Relaxed surfaces of Al7Cd3B12 (P-6m2)

Miller indices refer to the conventional cell with roughly a = 3.0 Å, c = 30.2 Å. A slab's termination, or an adsorbate's site, needn't be the most stable one. Unless it was free, the lattice is the bulk crystal's, which may come from another functional.

A (0001) slab (7 Al, 12 B and 3 Cd atoms), relaxed in r2SCAN with the first 18 atoms held:
22
Lattice="2.9915 0 0 -1.4958 2.5907 0 0 0 41.9708" pbc="T T F"
B 1.496 0.864 11.39
B 0 1.727 11.434
Al 0 0 13.018
B 1.496 0.864 14.683
B 0 1.727 14.683
Al 0 0 16.298
B 1.496 0.864 17.942
B 0 1.727 17.938
Al 0 0 19.567
B 1.496 0.864 21.192
B 0 1.727 21.196
Al 0 0 22.835
B 1.496 0.864 24.451
B 0 1.727 24.451
Al 0 0 26.116
B 1.496 0.864 27.743
B 0 1.727 27.7
Al 0 0 29.43
Cd 0 1.727 7.194
Al 0 0 9.701
Cd 0 1.727 31.88
Cd 0 0 34.655

A (10-19) slab (35 Al, 60 B and 15 Cd atoms), relaxed in r2SCAN with the first 37 atoms held:
110
Lattice="2.9915 0 0 1.4958 38.3343 0 0 0 24.1442" pbc="T T F"
Cd 1.496 6.147 10.263
Al 2.992 24.709 10.343
Al 1.496 28.88 10.275
B 1.496 0.712 10.45
Al 2.992 16.323 10.444
Al 1.496 20.53 10.404
B 1.496 34.858 10.504
B 2.992 30.695 10.577
B 2.992 22.376 10.731
B 1.496 26.539 10.657
B 1.496 18.187 10.785
Cd 2.992 8.924 11.303
Cd 2.992 12.227 11.657
B 2.992 37.962 11.794
B 1.496 33.807 11.874
B 1.496 25.486 12.026
B 2.992 29.647 11.951
B 2.992 21.326 12.102
Al 2.992 1.526 12.161
B 1.496 17.171 12.182
Al 2.992 35.653 12.201
Cd 2.992 4.572 12.319
Al 2.992 27.304 12.331
Al 1.496 31.474 12.263
Al 1.496 23.134 12.399
Al 1.496 14.747 12.501
Al 2.992 18.954 12.461
B 1.496 37.471 12.506
B 1.496 29.119 12.634
B 2.992 33.282 12.56
B 2.992 24.963 12.714
B 2.992 16.612 12.841
B 1.496 20.801 12.787
Cd 1.496 7.349 13.359
Cd 1.496 10.651 13.714
B 2.992 32.231 13.931
B 1.496 36.386 13.851
Al 2.99 3.87 6.952
Cd 2.996 15.891 7.517
B 1.494 2.481 7.605
Cd 2.997 6.444 7.583
Al 1.497 0.244 7.735
B 1.497 36.99 7.886
B 2.991 32.898 7.987
Al 1.495 34.555 7.981
B 2.991 24.595 8.134
Al 1.495 26.275 8.141
B 1.496 28.75 8.062
Al 2.991 30.422 8.059
B 1.496 20.496 8.2
Al 2.992 22.169 8.23
B 2.99 2.12 8.306
Cd 1.501 8.814 8.446
Al 1.497 18.189 8.366
B 1.495 32.316 8.548
B 2.992 36.434 8.474
B 2.992 28.165 8.62
B 2.992 19.881 8.745
B 1.495 24.012 8.698
Cd 2.998 11.284 8.874
Cd 1.504 13.868 9.202
B 2.991 1.197 9.759
B 2.992 35.385 9.846
B 1.496 31.23 9.916
Al 1.493 2.978 9.962
B 2.992 27.068 9.99
B 2.992 18.744 10.124
B 1.496 22.905 10.06
Al 1.496 37.222 10.12
Al 2.991 33.04 10.205
B 1.496 28.047 13.991
B 1.496 19.724 14.135
B 2.992 23.889 14.059
B 2.992 15.622 14.226
Al 1.496 34.025 14.207
Al 2.99 38.233 14.194
Al 2.992 29.865 14.292
Al 1.497 25.706 14.374
Al 2.992 21.541 14.472
B 2.992 35.862 14.532
B 1.496 31.69 14.592
Cd 1.491 2.829 14.741
Al 1.496 17.393 14.651
B 1.496 23.369 14.729
B 2.992 27.522 14.661
B 2.991 19.213 14.798
B 1.496 15.167 14.917
Cd 2.986 5.481 15.244
Al 2.992 13.518 15.172
B 1.497 30.578 15.943
B 2.991 34.705 15.906
B 2.992 26.428 16.028
B 1.497 22.313 16.099
Cd 2.991 10.805 16.258
B 2.992 18.285 16.251
Al 1.496 36.409 16.292
Al 2.991 32.421 16.419
B 1.496 34.076 16.428
Al 1.496 28.323 16.504
B 2.992 29.997 16.506
B 1.497 14.612 16.586
Al 2.992 24.185 16.61
B 1.497 25.845 16.589
Cd 2.989 0.845 16.661
B 2.992 21.773 16.702
Al 1.496 20.178 16.834
B 1.496 17.912 16.952
B 2.993 14.345 17.345
Al 2.992 16.475 17.535
Al 1.498 12.796 17.776

A (10-19) slab (35 Al, 60 B and 15 Cd atoms), relaxed in r2SCAN with the first 38 atoms held:
110
Lattice="2.9915 0 0 1.4958 38.3343 0 0 0 24.3073" pbc="T T F"
B 2.992 24.963 10.302
B 2.992 16.612 10.43
B 1.496 20.801 10.376
Cd 1.496 7.349 10.948
Cd 1.496 10.651 11.303
B 1.496 36.386 11.439
B 2.992 32.231 11.52
B 1.496 28.071 11.596
B 1.496 19.75 11.747
B 2.992 23.91 11.671
B 2.992 15.595 11.828
Al 1.496 34.078 11.847
Al 2.992 38.285 11.807
Al 2.992 29.898 11.908
Cd 1.496 2.996 11.964
Al 2.992 21.558 12.045
Al 1.496 25.728 11.976
Al 2.992 13.171 12.146
Al 1.496 17.378 12.106
B 1.496 31.706 12.205
B 2.992 35.895 12.151
B 2.992 27.543 12.279
B 2.992 19.225 12.433
B 1.496 23.388 12.359
B 1.496 15.036 12.487
Cd 2.992 5.773 13.004
Cd 2.992 9.075 13.359
B 2.992 34.81 13.496
B 1.496 30.655 13.576
B 1.496 22.334 13.728
B 2.992 26.495 13.652
B 2.992 18.174 13.804
B 1.496 14.02 13.884
Al 2.992 32.502 13.903
Al 1.496 36.709 13.863
Cd 2.992 1.42 14.021
Al 2.992 24.152 14.033
Al 1.496 28.322 13.964
Al 1.494 2.179 6.715
Al 1.495 36.814 6.999
B 2.99 0.63 7.126
Cd 1.496 14.307 7.254
B 2.991 35.327 7.463
Al 2.991 32.978 7.634
B 2.991 27.195 7.726
Al 1.495 28.865 7.732
B 1.495 31.34 7.65
B 1.495 23.031 7.798
Al 2.991 24.71 7.805
B 1.494 0.362 7.874
B 2.991 18.942 7.886
Al 1.496 20.61 7.894
Cd 1.489 6.776 8.015
Al 2.99 16.637 8.026
B 1.495 34.862 8.113
Cd 2.984 4.207 8.19
B 2.991 30.757 8.214
B 1.496 26.606 8.279
B 1.496 18.322 8.417
B 2.991 22.451 8.361
Cd 2.986 9.262 8.866
Cd 2.995 12.279 8.946
Al 2.989 1.456 9.366
B 1.495 33.854 9.513
B 2.99 38.028 9.479
B 1.496 25.503 9.64
B 2.991 29.673 9.578
B 2.992 21.341 9.713
Al 2.991 35.729 9.721
B 1.496 17.171 9.781
Al 2.991 27.318 9.938
Al 1.495 31.49 9.864
Al 1.495 23.161 10.015
Al 2.992 19.007 10.11
B 1.495 37.518 10.146
Al 1.495 14.768 10.151
B 1.495 29.141 10.243
B 2.991 33.326 10.175
Al 1.496 19.992 14.101
Al 2.992 15.791 14.222
B 2.991 30.124 14.246
B 1.495 34.302 14.19
B 1.496 25.962 14.319
B 2.991 21.806 14.392
Al 1.495 11.751 14.475
B 2.992 13.504 14.527
B 1.496 17.641 14.453
Cd 1.491 3.822 15.07
B 2.992 29.02 15.609
B 1.496 33.155 15.574
B 1.496 24.865 15.689
B 1.496 16.618 15.844
B 2.991 20.72 15.754
Al 2.991 34.899 15.934
Cd 1.492 8.657 16.119
B 2.992 12.691 16.06
Al 1.496 30.869 16.08
B 2.991 32.532 16.104
Cd 2.986 6.129 16.152
B 2.992 24.279 16.246
Al 2.992 26.76 16.164
B 1.496 28.437 16.173
Cd 2.989 37.767 16.223
Al 2.991 18.5 16.341
B 1.496 20.146 16.321
Al 1.496 22.61 16.252
B 2.992 16.118 16.473
B 1.496 12.366 16.785
Al 1.495 14.571 16.771
Al 2.991 10.875 17.258

A (10-17) slab (35 Al, 60 B and 15 Cd atoms), relaxed in r2SCAN with the first 45 atoms held:
110
Lattice="2.9915 0 0 1.4958 35.4223 0 0 0 26.8008" pbc="T T F"
Al 1.496 30.117 11.186
B 2.992 31.955 11.276
B 1.496 3.891 11.641
Cd 2.992 8.863 11.588
B 1.496 24.153 11.653
Al 2.992 25.983 11.738
Al 2.992 5.82 11.785
B 1.496 27.837 11.838
B 2.992 20.036 12.215
B 1.496 35.197 12.203
Al 1.496 1.646 12.313
Cd 1.496 11.742 12.299
Cd 1.496 15.064 12.268
Al 1.496 21.839 12.284
B 2.992 3.487 12.405
B 2.992 23.711 12.395
Al 2.992 17.665 12.813
B 2.992 31.074 12.762
B 1.496 19.556 12.934
Al 1.496 32.924 12.859
B 2.992 34.755 12.945
B 1.496 26.949 13.32
Al 2.992 28.79 13.412
B 1.496 30.628 13.502
Cd 1.496 7.537 13.814
B 2.992 2.565 13.866
B 2.992 22.826 13.878
Al 1.496 4.494 14.01
Al 1.496 24.656 13.964
B 2.992 26.51 14.063
B 1.496 18.709 14.44
B 2.992 33.87 14.428
Al 2.992 0.32 14.539
Cd 2.992 10.416 14.524
Cd 2.992 13.737 14.493
Al 2.992 20.512 14.51
B 1.496 2.16 14.63
B 1.496 22.384 14.62
Al 1.496 16.338 15.038
B 1.496 29.747 14.987
Al 2.992 31.598 15.085
B 2.992 18.23 15.16
B 1.496 33.428 15.17
B 2.992 25.623 15.545
Al 1.496 27.464 15.637
Al 2.992 7.465 6.577
B 1.496 5.904 7.039
Al 1.496 3.732 7.123
B 2.992 2.305 7.773
B 2.992 5.674 7.798
Al 2.992 0.012 8.2
Cd 1.496 9.461 8.198
B 2.992 33.825 8.442
B 1.496 1.942 8.479
Al 2.992 31.396 8.811
B 1.496 29.737 9.004
B 1.496 33.326 9.081
Al 1.496 6.848 9.196
Al 1.496 27.284 9.372
B 2.992 5.186 9.47
B 2.992 25.614 9.554
B 2.992 29.219 9.625
Cd 2.992 11.477 9.759
Al 2.992 23.205 9.928
B 1.496 1.13 10.009
Al 2.992 2.972 10.003
Cd 2.992 16.729 10.088
B 1.496 21.538 10.099
B 1.496 4.78 10.202
B 1.496 25.1 10.18
Al 1.496 19.231 10.549
B 1.496 32.415 10.562
Al 2.992 34.258 10.626
B 2.992 0.686 10.728
B 2.992 20.985 10.705
B 2.992 28.285 11.112
B 2.992 29.296 15.712
Cd 2.992 6.002 15.879
B 1.496 1.162 16.131
B 1.496 21.465 16.09
Al 2.992 23.33 16.185
B 1.496 25.174 16.264
Al 2.992 2.915 16.406
B 2.992 17.351 16.623
B 1.496 32.482 16.644
B 2.992 0.601 16.728
Al 1.496 19.163 16.822
B 2.992 21.024 16.806
Al 2.992 34.375 16.903
Cd 1.496 12.939 16.954
B 2.992 28.366 17.2
Cd 1.496 9.959 17.298
B 2.992 31.966 17.269
B 1.496 16.95 17.357
Al 1.496 30.302 17.453
Al 2.992 15.316 17.749
B 1.496 24.253 17.736
B 1.496 27.845 17.82
Al 2.992 26.186 18.014
Cd 1.496 4.753 18.328
B 2.992 20.195 18.324
Cd 2.992 7.547 18.379
B 2.992 23.75 18.371
Al 1.496 22.14 18.603
B 1.496 19.844 19.037
B 1.496 16.486 19.054
Cd 2.992 12.341 19.566
Al 2.992 18.42 19.685
B 2.992 16.254 19.835
Al 1.496 14.774 20.435

A (10-16) slab (35 Al, 60 B and 15 Cd atoms), relaxed in r2SCAN with the first 54 atoms held:
110
Lattice="2.9915 0 0 0 34.1685 0 0 0 28.4948" pbc="T T F"
Cd 0 9.45 11.428
Cd 1.496 15.682 11.702
B 1.496 4.493 11.804
Al 0 6.427 11.822
Cd 1.496 12.37 11.949
Al 0 29.454 11.949
B 1.496 31.294 11.92
B 1.496 27.611 11.977
Al 0 18.313 12.076
B 1.496 20.208 12.075
B 0 0.421 12.633
Al 1.496 2.296 12.622
B 0 4.138 12.593
B 0 27.221 12.748
B 0 23.533 12.804
Al 1.496 25.365 12.77
B 1.496 0.028 13.402
Al 0 32.365 13.436
B 1.496 30.512 13.459
B 1.496 19.461 13.633
Al 0 21.265 13.584
B 1.496 23.14 13.573
Cd 1.496 8.272 13.735
Cd 0 14.503 14.009
B 0 3.314 14.111
Al 1.496 5.248 14.13
B 0 30.115 14.227
Cd 0 11.191 14.257
B 0 26.432 14.285
Al 1.496 28.275 14.257
Al 1.496 17.134 14.383
B 0 19.03 14.382
Al 0 1.117 14.929
B 1.496 2.96 14.9
B 1.496 33.411 14.94
B 1.496 22.354 15.111
Al 0 24.186 15.077
B 1.496 26.043 15.055
Al 1.496 31.186 15.743
B 0 33.018 15.709
B 0 29.333 15.766
B 0 18.283 15.94
Al 1.496 20.086 15.892
B 0 21.962 15.88
Cd 0 7.093 16.042
Cd 1.496 13.325 16.316
B 1.496 2.135 16.418
Al 0 4.069 16.437
B 1.496 28.937 16.534
Cd 1.496 10.013 16.564
B 1.496 25.254 16.592
Al 0 27.097 16.564
Al 0 15.956 16.691
B 1.496 17.851 16.689
Al 0 7.734 6.517
B 1.496 6.219 7.086
Al 1.496 4.058 7.344
B 0 6.031 7.854
Cd 1.496 9.828 7.988
B 0 2.66 8.056
Al 0 0.397 8.626
B 1.496 2.335 8.779
B 1.496 32.973 8.97
Al 1.496 7.288 9.204
Cd 0 11.902 9.447
B 0 5.629 9.543
Al 1.496 30.576 9.492
B 0 32.516 9.64
B 0 28.935 9.794
Al 0 3.466 10.234
B 1.496 5.28 10.305
Al 0 26.492 10.316
B 1.496 1.627 10.359
B 1.496 28.454 10.443
B 1.496 24.846 10.617
B 0 1.23 11.103
Al 1.496 33.549 11.12
Al 1.496 22.389 11.155
B 0 31.705 11.177
B 0 24.364 11.265
B 0 20.743 11.442
B 0 1.614 17.057
B 0 32.184 17.247
B 0 24.85 17.336
B 0 21.152 17.405
Al 1.496 23 17.395
Al 1.496 34.146 17.352
B 1.496 31.705 17.897
B 1.496 20.761 18.148
B 1.496 28.099 18.07
B 1.496 17.127 18.218
Al 0 30.059 18.199
Al 0 18.921 18.299
Cd 1.496 5.448 18.436
B 0 27.617 18.719
B 0 24.037 18.87
B 0 16.767 18.97
Al 1.496 25.977 19.025
Cd 0 10.767 19.05
Cd 0 7.889 19.164
Al 1.496 15.15 19.344
B 1.496 23.59 19.546
B 1.496 20.062 19.73
Al 0 22.009 19.905
B 0 19.77 20.47
Cd 1.496 12.698 20.603
B 0 16.422 20.682
Al 1.496 18.403 21.23
B 1.496 16.255 21.455
Al 0 14.763 22.07

A (10-15) slab (35 Al, 60 B and 15 Cd atoms), relaxed in r2SCAN with the first 38 atoms held:
110
Lattice="2.9915 0 0 1.4958 33.0705 0 0 0 26.1478" pbc="T T F"
Al 2.992 3.996 11.035
B 1.496 28.189 11.011
B 1.496 2.126 11.178
Cd 1.496 16.27 11.568
B 1.496 20.812 11.624
Cd 2.992 10.035 11.729
Al 2.992 18.921 11.758
B 2.992 27.855 11.807
B 2.992 1.788 11.973
Cd 1.496 12.983 12.046
Al 1.496 26.004 11.957
B 2.992 24.179 12.119
Al 2.992 33.033 12.134
Al 2.992 7.046 12.334
B 1.496 31.186 12.286
B 1.496 5.115 12.451
B 1.496 23.841 12.914
Al 2.992 21.971 13.056
B 2.992 30.845 13.08
B 1.496 20.175 13.23
Al 1.496 29.011 13.238
B 2.992 4.817 13.262
Al 1.496 2.981 13.419
B 2.992 27.174 13.394
B 2.992 1.111 13.562
Cd 2.992 15.256 13.952
B 2.992 19.797 14.008
Cd 1.496 9.02 14.113
Al 1.496 17.906 14.142
B 1.496 26.84 14.19
Al 2.992 24.989 14.341
B 1.496 0.773 14.356
Cd 2.992 11.969 14.43
B 1.496 23.164 14.503
Al 1.496 32.019 14.518
Al 1.496 6.031 14.718
B 2.992 30.172 14.67
B 2.992 4.101 14.834
Al 1.496 1.629 6.927
B 2.992 3.286 7.122
Al 1.496 4.763 7.183
Al 2.992 8.364 7.173
Al 1.496 27.901 7.304
B 2.992 0.075 7.516
B 2.992 26.258 7.495
B 1.496 6.823 7.664
Al 2.992 24.01 8.135
B 1.496 25.917 8.204
B 2.992 32.891 8.27
Al 1.496 31.062 8.375
B 2.992 6.616 8.457
Cd 1.496 10.455 8.578
Cd 1.496 15.316 8.609
B 1.496 22.437 8.57
B 2.992 29.349 8.6
B 2.992 3.085 8.793
Cd 2.992 17.822 8.967
Cd 2.992 12.889 9.348
Al 1.496 20.233 9.314
B 2.992 21.983 9.256
B 1.496 28.933 9.405
B 1.496 2.812 9.609
Al 2.992 27.048 9.636
Al 2.992 1.004 9.676
Al 1.496 7.821 9.768
B 1.496 25.235 9.792
B 2.992 32.269 9.923
B 2.992 6.141 10.122
B 2.992 24.892 10.562
Al 1.496 23.07 10.707
B 1.496 31.896 10.704
Al 2.992 30.076 10.802
B 1.496 5.849 10.915
B 2.992 21.215 10.856
B 2.992 22.844 15.273
Al 1.496 20.954 15.45
B 1.496 29.854 15.46
B 1.496 3.715 15.619
B 2.992 19.119 15.589
Al 2.992 28.038 15.7
Al 2.992 1.878 15.81
B 1.496 26.151 15.779
B 1.496 0.079 15.921
Cd 1.496 14.573 16.412
B 1.496 18.802 16.367
B 2.992 25.797 16.533
Al 2.992 17.068 16.696
B 1.496 32.821 16.718
Cd 2.992 9.683 16.877
B 2.992 22.149 16.879
Al 1.496 23.921 16.91
B 1.496 29.185 17.048
Al 2.992 4.735 17.135
B 1.496 3.021 17.264
Cd 1.496 7.173 17.315
B 1.496 21.702 17.561
B 2.992 28.797 17.816
B 2.992 2.616 17.956
Cd 1.496 11.97 17.968
B 1.496 18.29 18.033
Al 2.992 20.218 18.095
Al 2.992 30.91 18.141
B 2.992 25.232 18.218
B 1.496 32.383 18.34
Al 1.496 1.001 18.397
Al 1.496 27.426 18.438
B 1.496 25.296 18.708
B 2.992 18.111 18.806
Cd 2.992 14.275 19.173
Al 1.496 16.758 19.595

A (10-14) slab (35 Al, 60 B and 15 Cd atoms), relaxed in r2SCAN with the first 53 atoms held:
110
Lattice="2.9915 0 0 0 32.1442 0 0 0 28.7153" pbc="T T F"
B 1.496 21.342 11.435
Cd 1.496 16.809 11.716
Al 0 19.466 11.708
B 0 24.737 11.679
B 1.496 6.348 11.802
Al 0 4.529 12.095
B 0 31.455 12.142
Cd 0 10.602 12.339
B 1.496 2.675 12.376
Cd 1.496 13.566 12.436
Al 1.496 29.639 12.436
B 1.496 24.458 12.496
B 0 27.818 12.728
Al 0 22.604 12.777
B 1.496 20.826 13.084
B 0 2.396 13.193
Al 0 7.667 13.164
B 1.496 5.75 13.423
Al 1.496 0.588 13.49
B 1.496 27.544 13.547
Al 0 25.709 13.835
B 0 30.902 13.779
B 0 20.507 13.887
B 1.496 23.901 14.131
Cd 0 15.974 14.168
Al 1.496 18.631 14.161
B 0 5.513 14.255
Al 1.496 3.693 14.547
B 1.496 30.62 14.595
B 0 1.839 14.828
Cd 1.496 9.767 14.791
Cd 0 12.731 14.888
B 0 23.623 14.949
Al 0 28.803 14.888
Al 1.496 21.769 15.23
B 1.496 26.983 15.181
B 0 19.991 15.536
B 1.496 1.561 15.646
Al 1.496 6.831 15.616
B 0 4.915 15.875
Al 0 31.897 15.942
B 0 26.708 15.999
B 1.496 30.067 16.231
B 1.496 19.671 16.34
Al 1.496 24.874 16.287
Cd 1.496 15.138 16.621
Al 0 17.796 16.613
B 0 23.066 16.584
B 1.496 4.677 16.707
Al 0 2.858 17
B 0 29.785 17.047
Cd 0 8.932 17.244
B 1.496 1.004 17.28
Al 0 5.423 6.54
Al 0 7.971 7.226
B 1.496 4.214 7.538
Cd 1.496 10.428 7.757
B 0 4.056 8.301
Al 1.496 2.093 8.402
B 1.496 7.637 8.75
B 0 0.573 8.97
Al 0 27.229 9.032
B 1.496 25.604 9.338
B 0 7.265 9.433
Al 1.496 5.422 9.533
B 1.496 0.226 9.711
Cd 0 12.242 9.847
Al 0 30.522 9.909
B 0 3.576 9.963
B 0 25.296 10.049
Al 1.496 23.323 10.178
B 1.496 28.8 10.236
B 0 21.77 10.724
B 1.496 3.285 10.756
Al 1.496 8.505 10.813
Al 0 1.465 11.019
B 0 6.598 11.016
B 0 28.435 11.056
B 1.496 31.767 11.347
Al 1.496 26.54 11.421
B 1.496 22.812 17.38
Cd 1.496 12.324 17.548
Al 1.496 27.938 17.462
B 0 26.117 17.619
Al 0 20.975 17.706
Al 0 6.172 17.93
B 0 0.596 17.988
B 1.496 19.155 17.976
B 1.496 4.195 18.417
B 1.496 25.847 18.408
Al 1.496 31.216 18.55
B 0 29.296 18.692
B 0 18.915 18.785
B 0 4.164 18.869
Al 0 24.088 19.012
B 1.496 22.29 19.052
Cd 0 14.715 19.218
Al 1.496 17.212 19.217
Cd 1.496 10.148 19.533
B 1.496 29.091 19.46
B 0 21.894 19.767
B 1.496 25.544 20.141
Al 1.496 20.46 20.415
Al 0 27.888 20.416
B 0 18.523 20.48
B 0 25.745 20.622
Cd 0 12.176 21.096
B 1.496 18.389 21.261
Cd 1.496 14.627 21.99
Al 0 17.141 22.197

A (10-13) slab (35 Al, 60 B and 15 Cd atoms), relaxed in r2SCAN with the first 48 atoms held:
110
Lattice="2.9915 0 0 1.4958 31.4048 0 0 0 28.4848" pbc="T T F"
B 1.496 24.963 11.435
B 2.992 28.331 11.404
Al 2.992 1.884 11.779
Al 2.992 23.136 11.86
B 1.496 0.082 12.21
B 1.496 6.854 12.157
Cd 1.496 14.1 12.226
B 1.496 28.121 12.242
B 1.496 21.388 12.305
Cd 2.992 11.137 12.36
Al 2.992 5.063 12.591
Al 2.992 26.315 12.672
B 1.496 3.236 13.016
B 1.496 31.269 13.046
B 2.992 21.132 13.13
B 1.496 24.535 13.109
Al 2.992 8.274 13.412
Al 1.496 19.283 13.55
Al 2.992 29.481 13.481
B 1.496 6.384 13.82
Cd 2.992 16.635 13.764
B 2.992 3.023 13.853
B 2.992 24.322 13.945
B 1.496 27.69 13.914
Al 1.496 1.243 14.29
Al 1.496 22.495 14.37
B 2.992 6.212 14.667
Cd 2.992 13.458 14.736
B 1.496 30.846 14.72
B 2.992 20.746 14.815
B 2.992 27.48 14.752
Cd 1.496 10.496 14.87
Al 1.496 4.421 15.101
Al 1.496 25.673 15.182
B 2.992 2.595 15.526
B 1.496 20.491 15.641
B 2.992 23.894 15.619
B 2.992 30.628 15.556
Al 1.496 7.633 15.922
Al 1.496 28.84 15.991
Al 2.992 18.642 16.06
B 2.992 5.743 16.33
Cd 1.496 15.993 16.275
B 1.496 2.381 16.363
B 2.992 27.048 16.424
B 1.496 23.68 16.455
Al 2.992 0.602 16.8
Al 2.992 21.854 16.88
B 1.496 1.185 7.516
Al 2.992 27.401 7.734
Al 2.992 6.536 7.806
B 2.992 1.224 7.996
B 1.496 4.928 8.163
B 1.496 25.825 8.208
Al 2.992 30.628 8.463
B 2.992 4.514 8.849
B 1.496 29.038 8.847
B 1.496 8.124 8.886
Al 2.992 9.869 8.869
Al 1.496 2.8 9.031
B 2.992 25.596 8.952
Al 1.496 23.697 9.192
Cd 1.496 12.429 9.339
B 2.992 0.779 9.73
B 2.992 7.732 9.695
B 2.992 28.755 9.714
B 2.992 22.212 9.841
Cd 2.992 15.193 9.872
Al 1.496 5.778 10.187
Al 1.496 26.939 10.202
B 1.496 0.523 10.52
B 2.992 3.919 10.518
B 1.496 21.876 10.595
B 2.992 25.178 10.635
Cd 1.496 17.672 10.871
Al 2.992 20.15 10.904
Al 1.496 30.122 10.927
Al 1.496 8.965 11.096
B 1.496 3.686 11.344
B 2.992 7.089 11.309
B 1.496 5.471 17.133
Cd 2.992 11.498 17.237
B 1.496 26.81 17.228
B 2.992 30.19 17.226
B 1.496 20.059 17.299
Al 2.992 3.642 17.787
Al 2.992 24.886 17.893
B 1.496 1.917 18.058
B 2.992 19.809 18.105
B 1.496 23.186 18.134
B 1.496 29.911 18.078
Cd 1.496 13.843 18.231
Al 2.992 7.101 18.275
Al 2.992 28.388 18.542
Al 1.496 18.065 18.609
B 2.992 1.611 18.793
Cd 1.496 9.362 18.788
B 1.496 5.202 18.908
B 2.992 22.842 18.874
B 1.496 26.41 18.972
Al 1.496 0.062 19.262
B 2.992 5.2 19.377
Al 1.496 21.407 19.535
B 2.992 26.454 19.466
B 2.992 19.565 19.815
Cd 2.992 15.788 20.084
Cd 2.992 11.223 20.539
B 1.496 19.432 20.565
Al 2.992 18.125 21.441
Cd 1.496 13.616 21.478
